Relaxed structures: Im-3m Li(110) on R-3m PdCoO2(0001)

5 cells of Li(110) on 6 of PdCoO2(0001), with [1-13] along [1-210]; the film is strained by −0.7% and −2.7% in the plane and +0.9% along its normal. The learned potential PET-MAD placed the film on the substrate, for up to three pairs of terminations. DFT then relaxed up to 6 Å on each side of the interface, with the rest of the substrate held and the rest of the film rigid, and the same atoms of each slab alone.

The interface (Co12Li25O24Pd12), relaxed in r2SCAN+rVV10:
73
Lattice="-5.634 0 0 1.4085 -7.3188 0 0 0 34.56" pbc="T T F"
Pd -4.216 -7.305 6.779
Pd -1.399 -7.305 6.779
Pd -2.807 -4.865 6.779
Pd 0.01 -4.865 6.779
Pd -4.216 -2.426 6.779
Pd -1.399 -2.426 6.779
O -1.411 -7.316 8.843
O 1.406 -7.316 8.843
O -2.819 -4.877 8.843
O -0.002 -4.877 8.843
O -4.228 -2.437 8.843
O -1.411 -2.437 8.843
Co -2.82 -6.503 9.782
Co -0.003 -6.503 9.782
Co -4.229 -4.064 9.782
Co -1.412 -4.064 9.782
Co -2.82 -1.624 9.782
Co -0.003 -1.624 9.782
O -4.228 -5.69 10.737
O -1.411 -5.69 10.737
O -2.82 -3.251 10.737
O -0.002 -3.251 10.737
O -4.228 -0.811 10.737
O -1.411 -0.811 10.737
Pd -4.229 -5.692 12.728
Pd -1.412 -5.692 12.727
Pd -2.821 -3.252 12.727
Pd -0.004 -3.254 12.727
Pd -4.234 -0.811 12.724
Pd -1.409 -0.817 12.726
O -4.23 -5.692 14.74
O -1.412 -5.69 14.735
O -2.821 -3.254 14.738
O -0.005 -3.256 14.738
O -4.241 -0.81 14.728
O -1.404 -0.821 14.733
Co 1.404 -7.309 15.688
Co -2.829 -4.886 15.69
Co 0.005 -4.886 15.691
Co -4.231 -2.439 15.672
Co -1.412 -2.442 15.68
Co -2.823 0 15.663
O -2.798 -6.517 16.708
O -0.028 -6.518 16.707
O -4.228 -4.043 16.711
O -1.41 -4.07 16.757
O -2.824 -1.627 16.751
O -0.006 -1.63 16.756
Li -1.412 -5.704 17.787
Li -2.838 -3.302 17.795
Li 0.035 -3.304 17.811
Li -4.263 -0.761 17.803
Li -1.402 -0.762 17.788
Li -4.237 -5.698 20.141
Li -1.694 -7.175 20.717
Li -1.155 -4.224 20.713
Li -3.683 -2.729 20.713
Li -0.576 -1.35 20.708
Li -0.136 -6.465 23.16
Li -2.672 -5.001 23.16
Li 0.427 -3.538 23.16
Li -2.108 -2.074 23.16
Li -4.644 -0.61 23.16
Li -1.68 -7.204 25.59
Li -4.216 -5.741 25.59
Li -1.117 -4.277 25.59
Li -3.652 -2.813 25.59
Li -0.553 -1.349 25.59
Li -0.134 -6.467 27.965
Li -2.67 -5.003 27.965
Li 0.429 -3.54 27.965
Li -2.106 -2.076 27.965
Li -4.641 -0.612 27.965

The strained slab of Im-3m Li(110) alone (Li25), relaxed in r2SCAN+rVV10:
25
Lattice="-5.634 0 0 1.4085 -7.3188 0 0 0 23.04" pbc="T T F"
Li -0.13 -6.485 6.718
Li -2.665 -5.021 6.718
Li 0.434 -3.557 6.718
Li -2.101 -2.094 6.718
Li -4.637 -0.63 6.718
Li -1.677 -7.22 9.092
Li -4.212 -5.756 9.092
Li -1.113 -4.292 9.092
Li -3.648 -2.829 9.092
Li -0.55 -1.365 9.092
Li -0.131 -6.484 11.517
Li -2.666 -5.021 11.517
Li 0.432 -3.557 11.517
Li -2.103 -2.093 11.517
Li -4.638 -0.629 11.517
Li -1.675 -7.224 13.947
Li -4.21 -5.76 13.947
Li -1.111 -4.296 13.947
Li -3.647 -2.832 13.947
Li -0.548 -1.369 13.947
Li -0.129 -6.486 16.322
Li -2.664 -5.023 16.322
Li 0.435 -3.559 16.322
Li -2.101 -2.095 16.322
Li -4.636 -0.631 16.322
